Relaxed structures from a DFT study of an adlayer of chd on Ru(10-11)

They can include metastable forms and reference structures, such as a clean host or a free molecule. Learned potentials proposed many of the starting structures, and made any amorphous part.

A slab (C12H16Ru96), relaxed in rev-vdW-DF2 with the first 48 atoms held:
124
Lattice="12.7002 0 0 -2.2867 12.4927 0 0 0 25" pbc="T T F"
Ru -0.196 1.928 6
Ru 6.154 1.928 6
Ru 1.54 4.01 6
Ru 7.89 4.01 6
Ru 3.275 6.092 6
Ru 9.625 6.092 6
Ru -1.339 8.174 6
Ru 5.011 8.174 6
Ru 0.396 10.256 6
Ru 6.746 10.256 6
Ru 2.132 12.338 6
Ru 8.482 12.338 6
Ru 2.401 1.528 6.343
Ru 8.751 1.528 6.343
Ru 4.136 3.61 6.343
Ru 10.486 3.61 6.343
Ru -0.478 5.692 6.343
Ru 5.872 5.692 6.343
Ru 1.257 7.774 6.343
Ru 7.607 7.774 6.343
Ru 2.993 9.856 6.343
Ru 9.343 9.856 6.343
Ru -1.622 11.938 6.343
Ru 4.728 11.938 6.343
Ru 4.419 1.61 8.058
Ru 10.769 1.61 8.058
Ru -0.196 3.692 8.058
Ru 6.154 3.692 8.058
Ru 1.54 5.774 8.058
Ru 7.89 5.774 8.058
Ru 3.275 7.856 8.058
Ru 9.625 7.856 8.058
Ru -1.339 9.939 8.058
Ru 5.011 9.939 8.058
Ru 0.396 12.021 8.058
Ru 6.746 12.021 8.058
Ru 0.665 1.21 8.401
Ru 7.015 1.21 8.401
Ru 2.401 3.292 8.401
Ru 8.751 3.292 8.401
Ru 4.136 5.374 8.401
Ru 10.486 5.374 8.401
Ru -0.478 7.456 8.401
Ru 5.872 7.456 8.401
Ru 1.257 9.539 8.401
Ru 7.607 9.539 8.401
Ru 2.993 11.621 8.401
Ru 9.343 11.621 8.401
Ru 2.676 1.294 10.148
Ru 9.027 1.294 10.148
Ru 1.528 7.543 10.145
Ru 7.878 7.543 10.145
Ru 3.27 9.635 10.126
Ru 9.62 9.635 10.127
Ru -1.345 11.704 10.144
Ru 5.006 11.704 10.144
Ru 4.412 3.386 10.157
Ru 10.762 3.386 10.157
Ru -0.212 5.475 10.164
Ru 6.138 5.475 10.164
Ru 5.284 0.906 10.477
Ru 11.634 0.906 10.477
Ru 0.653 2.989 10.477
Ru 7.003 2.989 10.477
Ru 2.39 5.071 10.502
Ru 8.74 5.071 10.502
Ru 4.125 7.135 10.49
Ru 10.475 7.135 10.49
Ru -0.479 9.207 10.492
Ru 5.871 9.207 10.492
Ru 1.257 11.305 10.478
Ru 7.607 11.305 10.478
Ru 0.978 0.949 12.138
Ru 7.328 0.948 12.138
Ru 2.702 3.01 12.135
Ru 9.052 3.01 12.135
Ru 1.564 9.317 12.134
Ru 7.915 9.317 12.134
Ru 3.302 11.387 12.145
Ru 9.652 11.387 12.145
Ru 4.453 5.083 12.236
Ru 10.803 5.083 12.236
Ru -0.139 7.222 12.248
Ru 6.211 7.222 12.248
Ru 3.538 0.571 12.424
Ru 9.888 0.571 12.424
Ru 5.274 2.591 12.416
Ru 11.624 2.591 12.416
Ru 0.706 4.692 12.448
Ru 7.056 4.692 12.448
Ru 2.414 6.838 12.434
Ru 8.764 6.838 12.434
Ru 4.121 8.967 12.436
Ru 10.471 8.966 12.436
Ru -0.473 11.011 12.423
Ru 5.877 11.011 12.423
C 4.924 7.541 14.029
C 11.273 7.54 14.029
C 4.066 6.341 14.077
C 10.416 6.339 14.077
H 0.427 4.358 14.334
H 6.773 4.357 14.334
C 4.627 5.041 14.394
C 10.98 5.039 14.394
H 3.009 6.512 14.425
H 9.359 6.507 14.425
C -0.038 7.415 14.428
C 6.314 7.413 14.427
H 4.42 8.52 14.35
H 10.767 8.519 14.35
H 0.45 8.362 14.686
H 6.803 8.36 14.685
H 3.913 4.307 14.781
H 10.267 4.305 14.782
C -0.323 4.945 14.983
C 6.024 4.944 14.983
C 0.278 6.288 15.39
C 6.627 6.286 15.389
H 1.362 6.183 15.549
H 7.712 6.178 15.547
H -0.343 4.26 15.849
H 6.003 4.258 15.849
H -0.147 6.576 16.373
H 6.204 6.575 16.373

A slab (C12H16Ru96), relaxed in rev-vdW-DF2 with the first 48 atoms held:
124
Lattice="12.7002 0 0 -2.2867 12.4927 0 0 0 25" pbc="T T F"
Ru -0.196 1.928 6
Ru 6.154 1.928 6
Ru 1.54 4.01 6
Ru 7.89 4.01 6
Ru 3.275 6.092 6
Ru 9.625 6.092 6
Ru -1.339 8.174 6
Ru 5.011 8.174 6
Ru 0.396 10.256 6
Ru 6.746 10.256 6
Ru 2.132 12.338 6
Ru 8.482 12.338 6
Ru 2.401 1.528 6.343
Ru 8.751 1.528 6.343
Ru 4.136 3.61 6.343
Ru 10.486 3.61 6.343
Ru -0.478 5.692 6.343
Ru 5.872 5.692 6.343
Ru 1.257 7.774 6.343
Ru 7.607 7.774 6.343
Ru 2.993 9.856 6.343
Ru 9.343 9.856 6.343
Ru -1.622 11.938 6.343
Ru 4.728 11.938 6.343
Ru 4.419 1.61 8.058
Ru 10.769 1.61 8.058
Ru -0.196 3.692 8.058
Ru 6.154 3.692 8.058
Ru 1.54 5.774 8.058
Ru 7.89 5.774 8.058
Ru 3.275 7.856 8.058
Ru 9.625 7.856 8.058
Ru -1.339 9.939 8.058
Ru 5.011 9.939 8.058
Ru 0.396 12.021 8.058
Ru 6.746 12.021 8.058
Ru 0.665 1.21 8.401
Ru 7.015 1.21 8.401
Ru 2.401 3.292 8.401
Ru 8.751 3.292 8.401
Ru 4.136 5.374 8.401
Ru 10.486 5.374 8.401
Ru -0.478 7.456 8.401
Ru 5.872 7.456 8.401
Ru 1.257 9.539 8.401
Ru 7.607 9.539 8.401
Ru 2.993 11.621 8.401
Ru 9.343 11.621 8.401
Ru 9.028 1.298 10.126
Ru 10.759 3.383 10.14
Ru -0.202 5.461 10.126
Ru 1.534 7.542 10.142
Ru 3.265 9.629 10.145
Ru 5.006 11.708 10.142
Ru 2.677 1.31 10.161
Ru 4.402 3.385 10.167
Ru 6.133 5.462 10.152
Ru 7.88 7.559 10.151
Ru 9.612 9.636 10.167
Ru -1.358 11.706 10.16
Ru 5.273 0.912 10.485
Ru 11.621 0.887 10.493
Ru 0.669 2.984 10.493
Ru 7.005 2.981 10.473
Ru 2.401 5.057 10.483
Ru 8.735 5.07 10.479
Ru 4.125 7.128 10.497
Ru 10.478 7.148 10.473
Ru -0.499 9.224 10.485
Ru 5.88 9.234 10.497
Ru 1.245 11.313 10.485
Ru 7.607 11.302 10.483
Ru 0.96 0.964 12.127
Ru 7.323 0.956 12.139
Ru 9.057 3.045 12.137
Ru 10.784 5.117 12.137
Ru -0.173 7.2 12.139
Ru 6.163 7.214 12.134
Ru 1.563 9.287 12.142
Ru 3.296 11.365 12.142
Ru 2.697 2.999 12.239
Ru 4.47 5.109 12.24
Ru 7.928 9.259 12.241
Ru 9.685 11.382 12.239
Ru 3.546 0.516 12.424
Ru 9.869 0.629 12.442
Ru 11.606 2.676 12.412
Ru 0.607 4.754 12.442
Ru 7.071 4.757 12.405
Ru 8.743 6.763 12.405
Ru 2.39 6.868 12.446
Ru 4.119 8.917 12.421
Ru -0.42 10.994 12.424
Ru 5.824 10.987 12.446
Ru 5.336 2.603 12.457
Ru 10.549 8.858 12.457
C 2.16 4.22 14.032
C 8.389 11.691 14.032
C 3.193 5.275 14.092
C 7.538 10.485 14.094
H 5.653 2.945 14.316
H 10.274 8.486 14.317
H 10.167 0.173 14.356
C 2.518 2.864 14.405
H 1.11 4.546 14.356
C 4.57 4.923 14.393
C 8.132 9.195 14.394
C 9.788 11.584 14.405
H 2.854 6.283 14.46
H 6.486 10.638 14.461
H 12.547 0.046 14.665
H 1.663 2.228 14.666
H 5.18 5.741 14.79
H 7.437 8.448 14.792
C 4.907 3.55 14.956
C 9.543 9.111 14.956
C 3.703 2.685 15.328
C 10.177 10.451 15.328
H 4.004 1.626 15.38
H -1.428 10.346 15.381
H 5.563 3.678 15.836
H 9.536 8.442 15.836
H 3.369 2.969 16.347
H 9.837 10.729 16.347

A slab (C18H24Ru96), relaxed in rev-vdW-DF2 with the first 48 atoms held:
138
Lattice="12.7002 0 0 -2.2867 12.4927 0 0 0 25" pbc="T T F"
Ru -0.196 1.928 6
Ru 6.154 1.928 6
Ru 1.54 4.01 6
Ru 7.89 4.01 6
Ru 3.275 6.092 6
Ru 9.625 6.092 6
Ru -1.339 8.174 6
Ru 5.011 8.174 6
Ru 0.396 10.256 6
Ru 6.746 10.256 6
Ru 2.132 12.338 6
Ru 8.482 12.338 6
Ru 2.401 1.528 6.343
Ru 8.751 1.528 6.343
Ru 4.136 3.61 6.343
Ru 10.486 3.61 6.343
Ru -0.478 5.692 6.343
Ru 5.872 5.692 6.343
Ru 1.257 7.774 6.343
Ru 7.607 7.774 6.343
Ru 2.993 9.856 6.343
Ru 9.343 9.856 6.343
Ru -1.622 11.938 6.343
Ru 4.728 11.938 6.343
Ru 4.419 1.61 8.058
Ru 10.769 1.61 8.058
Ru -0.196 3.692 8.058
Ru 6.154 3.692 8.058
Ru 1.54 5.774 8.058
Ru 7.89 5.774 8.058
Ru 3.275 7.856 8.058
Ru 9.625 7.856 8.058
Ru -1.339 9.939 8.058
Ru 5.011 9.939 8.058
Ru 0.396 12.021 8.058
Ru 6.746 12.021 8.058
Ru 0.665 1.21 8.401
Ru 7.015 1.21 8.401
Ru 2.401 3.292 8.401
Ru 8.751 3.292 8.401
Ru 4.136 5.374 8.401
Ru 10.486 5.374 8.401
Ru -0.478 7.456 8.401
Ru 5.872 7.456 8.401
Ru 1.257 9.539 8.401
Ru 7.607 9.539 8.401
Ru 2.993 11.621 8.401
Ru 9.343 11.621 8.401
Ru 2.675 1.293 10.138
Ru 4.412 3.389 10.124
Ru 1.52 7.543 10.13
Ru 7.876 7.541 10.135
Ru 3.266 9.645 10.121
Ru 9.624 9.628 10.141
Ru -1.345 11.708 10.141
Ru 9.02 1.292 10.159
Ru 10.765 3.389 10.16
Ru -0.213 5.47 10.161
Ru 6.135 5.475 10.154
Ru 4.995 11.715 10.159
Ru 5.285 0.899 10.487
Ru 11.624 0.898 10.484
Ru 0.66 2.994 10.482
Ru 7.002 2.975 10.487
Ru 2.41 5.069 10.487
Ru 8.737 5.068 10.497
Ru 4.126 7.147 10.495
Ru 10.48 7.131 10.489
Ru -0.483 9.202 10.495
Ru 5.863 9.214 10.488
Ru 1.273 11.312 10.495
Ru 7.588 11.304 10.482
Ru 0.969 0.948 12.139
Ru 2.694 3.018 12.129
Ru 9.064 3.03 12.122
Ru 1.544 9.298 12.128
Ru 7.932 9.301 12.13
Ru 9.657 11.37 12.14
Ru 7.369 0.968 12.241
Ru 4.45 5.088 12.241
Ru 10.792 5.069 12.243
Ru -0.145 7.189 12.246
Ru 3.314 11.345 12.246
Ru 6.217 7.219 12.251
Ru 3.495 0.567 12.439
Ru 9.957 0.577 12.426
Ru 5.254 2.645 12.417
Ru 11.638 2.594 12.427
Ru 0.708 4.678 12.447
Ru 7.052 4.715 12.431
Ru 2.409 6.835 12.407
Ru 8.76 6.842 12.434
Ru 4.112 8.898 12.407
Ru 10.488 8.953 12.441
Ru -0.488 10.993 12.423
Ru 5.938 10.96 12.444
C 6.055 1.267 14.032
C 10.277 6.309 14.032
C 4.902 7.519 14.033
C 5.201 0.066 14.1
C 4.041 6.323 14.089
C 11.308 7.361 14.101
H 5.527 2.234 14.337
H 6.761 4.385 14.332
H 1.019 4.999 14.322
H 9.228 6.654 14.335
H 4.377 8.489 14.333
H 5.656 10.601 14.318
C 7.45 1.168 14.414
C 4.611 5.027 14.402
C 10.615 4.953 14.418
H 2.988 6.499 14.437
C -0.02 6.998 14.402
C 6.288 7.403 14.438
C 3.51 11.272 14.404
H 4.147 0.222 14.461
H 10.97 8.369 14.466
H 7.926 2.123 14.666
H 9.754 4.322 14.671
H 6.781 8.35 14.686
H 3.9 4.287 14.782
H 0.597 7.814 14.796
H 2.813 10.523 14.794
C 6.007 4.941 14.998
C 0.301 5.625 14.973
C 4.918 11.195 14.974
C 7.829 0.045 15.353
H -0.619 3.715 15.421
C 11.789 4.776 15.353
C 6.6 6.285 15.41
H 6.637 12.435 15.421
H 7.684 6.181 15.574
H 5.993 4.249 15.861
H 0.962 5.748 15.851
H 4.915 10.521 15.852
H 7.472 0.326 16.365
H 11.452 5.078 16.366
H 6.167 6.574 16.39

A slab (C18H24Ru96), relaxed in rev-vdW-DF2 with the first 48 atoms held:
138
Lattice="12.7002 0 0 -2.2867 12.4927 0 0 0 25" pbc="T T F"
Ru -0.196 1.928 6
Ru 6.154 1.928 6
Ru 1.54 4.01 6
Ru 7.89 4.01 6
Ru 3.275 6.092 6
Ru 9.625 6.092 6
Ru -1.339 8.174 6
Ru 5.011 8.174 6
Ru 0.396 10.256 6
Ru 6.746 10.256 6
Ru 2.132 12.338 6
Ru 8.482 12.338 6
Ru 2.401 1.528 6.343
Ru 8.751 1.528 6.343
Ru 4.136 3.61 6.343
Ru 10.486 3.61 6.343
Ru -0.478 5.692 6.343
Ru 5.872 5.692 6.343
Ru 1.257 7.774 6.343
Ru 7.607 7.774 6.343
Ru 2.993 9.856 6.343
Ru 9.343 9.856 6.343
Ru -1.622 11.938 6.343
Ru 4.728 11.938 6.343
Ru 4.419 1.61 8.058
Ru 10.769 1.61 8.058
Ru -0.196 3.692 8.058
Ru 6.154 3.692 8.058
Ru 1.54 5.774 8.058
Ru 7.89 5.774 8.058
Ru 3.275 7.856 8.058
Ru 9.625 7.856 8.058
Ru -1.339 9.939 8.058
Ru 5.011 9.939 8.058
Ru 0.396 12.021 8.058
Ru 6.746 12.021 8.058
Ru 0.665 1.21 8.401
Ru 7.015 1.21 8.401
Ru 2.401 3.292 8.401
Ru 8.751 3.292 8.401
Ru 4.136 5.374 8.401
Ru 10.486 5.374 8.401
Ru -0.478 7.456 8.401
Ru 5.872 7.456 8.401
Ru 1.257 9.539 8.401
Ru 7.607 9.539 8.401
Ru 2.993 11.621 8.401
Ru 9.343 11.621 8.401
Ru 2.66 1.295 10.134
Ru 9.016 1.298 10.13
Ru 10.761 3.375 10.143
Ru -0.202 5.464 10.142
Ru 1.527 7.546 10.134
Ru 3.273 9.633 10.144
Ru 4.409 3.383 10.15
Ru 6.136 5.466 10.166
Ru 7.87 7.548 10.162
Ru 9.62 9.639 10.153
Ru -1.341 11.708 10.165
Ru 5.004 11.712 10.162
Ru 5.274 0.9 10.496
Ru 11.626 0.887 10.498
Ru 0.665 2.969 10.487
Ru 7.009 2.988 10.493
Ru 2.408 5.07 10.485
Ru 8.734 5.075 10.469
Ru 4.133 7.145 10.486
Ru 10.465 7.143 10.478
Ru -0.494 9.23 10.473
Ru 5.85 9.219 10.494
Ru 1.253 11.303 10.469
Ru 7.598 11.308 10.472
Ru 2.683 3.05 12.128
Ru 9.078 3.058 12.133
Ru 10.796 5.118 12.133
Ru -0.191 7.202 12.138
Ru 1.54 9.272 12.125
Ru 7.91 9.286 12.127
Ru 0.99 0.957 12.163
Ru 7.352 0.96 12.158
Ru 4.428 5.079 12.234
Ru 6.204 7.187 12.245
Ru 3.3 11.363 12.161
Ru 9.649 11.361 12.165
Ru 5.302 2.623 12.409
Ru 11.647 2.685 12.413
Ru 0.639 4.741 12.419
Ru 2.338 6.822 12.439
Ru 8.811 6.832 12.415
Ru 4.103 8.909 12.434
Ru 10.473 8.873 12.414
Ru 3.613 0.602 12.504
Ru 9.962 0.615 12.509
Ru 7.069 4.688 12.454
Ru -0.461 10.916 12.548
Ru 5.892 10.943 12.538
C 3.883 6.264 14.032
C 4.913 7.321 14.097
C 1.861 11.879 14.228
C 8.241 11.868 14.202
H 7.296 0.741 14.302
H 0.92 0.759 14.259
H 7.378 5.001 14.324
C 7.19 10.845 14.338
H 2.914 11.501 14.295
H 9.298 11.488 14.265
C 4.245 4.905 14.397
H 2.832 6.583 14.355
C 6.29 6.976 14.399
C 0.808 10.859 14.368
H 4.558 8.324 14.457
C 3.876 0.744 14.642
C 10.259 0.726 14.642
H 1.134 9.838 14.616
H 7.53 9.829 14.591
H 3.391 4.265 14.652
C -0.54 11.248 14.686
C 5.843 11.232 14.679
H 6.895 7.788 14.814
H 4.753 1.35 14.908
H 11.133 1.338 14.898
C 6.629 5.604 14.962
C 1.434 0.185 15.094
C 7.821 0.161 15.121
H -1.168 10.476 15.143
H 5.223 10.457 15.142
C 5.426 4.734 15.328
H 5.735 3.676 15.382
C 2.665 0.991 15.515
C 9.059 0.962 15.534
H 2.415 2.065 15.531
H 8.817 2.037 15.562
H 7.279 5.734 15.846
H 7.083 0.146 15.942
H 0.678 0.19 15.899
H 5.086 5.014 16.346
H 2.931 0.709 16.555
H 9.341 0.668 16.566

A slab (C18H24Ru96), relaxed in rev-vdW-DF2 with the first 48 atoms held:
138
Lattice="12.7002 0 0 -2.2867 12.4927 0 0 0 25" pbc="T T F"
Ru -0.196 1.928 6
Ru 6.154 1.928 6
Ru 1.54 4.01 6
Ru 7.89 4.01 6
Ru 3.275 6.092 6
Ru 9.625 6.092 6
Ru -1.339 8.174 6
Ru 5.011 8.174 6
Ru 0.396 10.256 6
Ru 6.746 10.256 6
Ru 2.132 12.338 6
Ru 8.482 12.338 6
Ru 2.401 1.528 6.343
Ru 8.751 1.528 6.343
Ru 4.136 3.61 6.343
Ru 10.486 3.61 6.343
Ru -0.478 5.692 6.343
Ru 5.872 5.692 6.343
Ru 1.257 7.774 6.343
Ru 7.607 7.774 6.343
Ru 2.993 9.856 6.343
Ru 9.343 9.856 6.343
Ru -1.622 11.938 6.343
Ru 4.728 11.938 6.343
Ru 4.419 1.61 8.058
Ru 10.769 1.61 8.058
Ru -0.196 3.692 8.058
Ru 6.154 3.692 8.058
Ru 1.54 5.774 8.058
Ru 7.89 5.774 8.058
Ru 3.275 7.856 8.058
Ru 9.625 7.856 8.058
Ru -1.339 9.939 8.058
Ru 5.011 9.939 8.058
Ru 0.396 12.021 8.058
Ru 6.746 12.021 8.058
Ru 0.665 1.21 8.401
Ru 7.015 1.21 8.401
Ru 2.401 3.292 8.401
Ru 8.751 3.292 8.401
Ru 4.136 5.374 8.401
Ru 10.486 5.374 8.401
Ru -0.478 7.456 8.401
Ru 5.872 7.456 8.401
Ru 1.257 9.539 8.401
Ru 7.607 9.539 8.401
Ru 2.993 11.621 8.401
Ru 9.343 11.621 8.401
Ru 2.678 1.291 10.136
Ru 4.409 3.39 10.126
Ru 1.522 7.54 10.143
Ru 7.882 7.54 10.145
Ru 3.267 9.644 10.124
Ru 9.622 9.633 10.126
Ru -1.345 11.706 10.139
Ru 9.02 1.292 10.157
Ru 10.764 3.391 10.154
Ru -0.21 5.473 10.161
Ru 6.134 5.474 10.156
Ru 4.995 11.716 10.159
Ru 5.286 0.9 10.486
Ru 11.623 0.899 10.481
Ru 0.659 2.983 10.473
Ru 7.001 2.976 10.488
Ru 2.398 5.066 10.498
Ru 8.742 5.069 10.499
Ru 4.127 7.145 10.497
Ru 10.479 7.131 10.488
Ru -0.481 9.208 10.494
Ru 5.865 9.213 10.487
Ru 1.274 11.31 10.495
Ru 7.587 11.305 10.481
Ru 0.971 0.947 12.135
Ru 2.689 3.015 12.13
Ru 9.066 3.032 12.125
Ru 1.55 9.298 12.127
Ru 7.929 9.3 12.128
Ru 9.655 11.376 12.139
Ru 7.369 0.968 12.24
Ru 4.453 5.086 12.242
Ru 10.81 5.083 12.238
Ru 6.223 7.217 12.249
Ru 3.316 11.346 12.249
Ru -0.138 7.214 12.251
Ru 3.496 0.568 12.438
Ru 9.956 0.578 12.424
Ru 5.254 2.644 12.417
Ru 11.634 2.595 12.412
Ru 0.711 4.686 12.449
Ru 7.058 4.713 12.435
Ru 2.412 6.825 12.426
Ru 8.769 6.831 12.438
Ru 4.116 8.897 12.409
Ru 10.472 8.962 12.44
Ru -0.489 10.999 12.418
Ru 5.938 10.96 12.444
C 6.057 1.267 14.033
C 4.921 7.521 14.032
C 11.273 7.538 14.029
C 5.203 0.066 14.102
C 4.061 6.324 14.086
C 10.411 6.34 14.075
H 5.53 2.235 14.337
H 0.416 4.358 14.34
H 6.78 4.384 14.334
H 4.396 8.49 14.334
H 5.661 10.605 14.32
C 7.452 1.169 14.414
C 4.627 5.029 14.403
C 10.972 5.038 14.394
H 3.004 6.496 14.429
H 9.354 6.512 14.426
C -0.038 7.406 14.429
C 6.308 7.404 14.436
H 10.77 8.518 14.352
C 3.513 11.272 14.407
H 4.15 0.221 14.465
H 7.929 2.125 14.661
H 0.451 8.352 14.688
H 6.8 8.351 14.685
H 3.914 4.291 14.785
H 10.255 4.307 14.783
H 2.817 10.523 14.8
C -0.334 4.94 14.99
C 6.023 4.942 14.997
C 4.921 11.197 14.976
C 7.832 0.047 15.353
C 0.269 6.281 15.397
C 6.619 6.285 15.408
H 6.64 12.438 15.421
H 1.353 6.171 15.559
H 7.703 6.179 15.57
H -0.357 4.253 15.855
H 6.01 4.251 15.861
H 4.921 10.524 15.854
H 7.474 0.329 16.366
H -0.159 6.573 16.379
H 6.188 6.575 16.389

A slab (C18H24Ru96), relaxed in rev-vdW-DF2 with the first 48 atoms held:
138
Lattice="12.7002 0 0 -2.2867 12.4927 0 0 0 25" pbc="T T F"
Ru -0.196 1.928 6
Ru 6.154 1.928 6
Ru 1.54 4.01 6
Ru 7.89 4.01 6
Ru 3.275 6.092 6
Ru 9.625 6.092 6
Ru -1.339 8.174 6
Ru 5.011 8.174 6
Ru 0.396 10.256 6
Ru 6.746 10.256 6
Ru 2.132 12.338 6
Ru 8.482 12.338 6
Ru 2.401 1.528 6.343
Ru 8.751 1.528 6.343
Ru 4.136 3.61 6.343
Ru 10.486 3.61 6.343
Ru -0.478 5.692 6.343
Ru 5.872 5.692 6.343
Ru 1.257 7.774 6.343
Ru 7.607 7.774 6.343
Ru 2.993 9.856 6.343
Ru 9.343 9.856 6.343
Ru -1.622 11.938 6.343
Ru 4.728 11.938 6.343
Ru 4.419 1.61 8.058
Ru 10.769 1.61 8.058
Ru -0.196 3.692 8.058
Ru 6.154 3.692 8.058
Ru 1.54 5.774 8.058
Ru 7.89 5.774 8.058
Ru 3.275 7.856 8.058
Ru 9.625 7.856 8.058
Ru -1.339 9.939 8.058
Ru 5.011 9.939 8.058
Ru 0.396 12.021 8.058
Ru 6.746 12.021 8.058
Ru 0.665 1.21 8.401
Ru 7.015 1.21 8.401
Ru 2.401 3.292 8.401
Ru 8.751 3.292 8.401
Ru 4.136 5.374 8.401
Ru 10.486 5.374 8.401
Ru -0.478 7.456 8.401
Ru 5.872 7.456 8.401
Ru 1.257 9.539 8.401
Ru 7.607 9.539 8.401
Ru 2.993 11.621 8.401
Ru 9.343 11.621 8.401
Ru 2.668 1.285 10.128
Ru 4.412 3.398 10.127
Ru 10.755 3.394 10.126
Ru -0.204 5.465 10.125
Ru 1.523 7.536 10.133
Ru 3.267 9.642 10.12
Ru 9.619 9.63 10.147
Ru -1.342 11.711 10.149
Ru 9.023 1.293 10.154
Ru 6.132 5.477 10.158
Ru 7.887 7.541 10.154
Ru 4.99 11.713 10.156
Ru 5.283 0.904 10.481
Ru 11.618 0.906 10.489
Ru 0.644 2.995 10.531
Ru 7.01 2.971 10.494
Ru 8.75 5.049 10.492
Ru 2.402 5.062 10.502
Ru 4.133 7.15 10.491
Ru 10.492 7.108 10.489
Ru -0.48 9.221 10.479
Ru 5.858 9.22 10.481
Ru 1.273 11.309 10.487
Ru 7.584 11.311 10.48
Ru 2.725 2.998 12.136
Ru 9.059 3.019 12.129
Ru -0.165 7.235 12.148
Ru 1.536 9.285 12.128
Ru 7.94 9.299 12.129
Ru 9.661 11.363 12.139
Ru 0.966 0.943 12.15
Ru 7.356 0.967 12.242
Ru 4.461 5.098 12.246
Ru 10.776 5.121 12.168
Ru 6.225 7.226 12.241
Ru 3.307 11.339 12.244
Ru 9.928 0.537 12.411
Ru 3.491 0.557 12.425
Ru 5.27 2.646 12.414
Ru 7.068 4.723 12.432
Ru 8.797 6.848 12.411
Ru 2.379 6.865 12.421
Ru 4.108 8.898 12.405
Ru 10.49 8.916 12.419
Ru -0.495 10.975 12.43
Ru 5.931 10.962 12.438
Ru 11.627 2.573 12.541
Ru 0.706 4.76 12.594
H 2.058 4.028 13.399
C 6.027 1.248 14.034
C 4.935 7.527 14.034
C 5.182 0.044 14.101
C 4.081 6.327 14.104
H 5.496 2.214 14.339
H 6.82 4.376 14.314
C 10.781 4.977 14.307
H 4.408 8.493 14.333
H 5.652 10.601 14.316
C 7.422 1.157 14.418
C 10.624 3.53 14.404
C 4.671 5.041 14.407
C 6.329 7.428 14.417
C 3.498 11.253 14.402
H 4.127 0.192 14.459
C -0.58 5.52 14.453
H 3.03 6.498 14.457
H 9.602 3.165 14.571
H -0.492 6.605 14.595
H 7.871 2.119 14.687
C 11.732 2.667 14.703
H 9.948 5.601 14.658
H 6.811 8.38 14.664
H 3.979 4.286 14.793
C 0.525 4.686 14.781
H 2.806 10.499 14.789
C 6.08 4.962 14.975
C 4.906 11.183 14.973
H 11.485 1.67 15.085
H 1.146 2.646 15.133
H 1.389 5.194 15.225
C 0.27 3.29 15.31
C 7.807 0.035 15.357
C 6.695 6.305 15.362
H 6.616 12.431 15.427
H 7.789 6.208 15.452
H 6.078 4.283 15.849
H 4.908 10.507 15.848
H 7.446 0.312 16.369
H 0.136 3.352 16.414
H 6.322 6.586 16.369
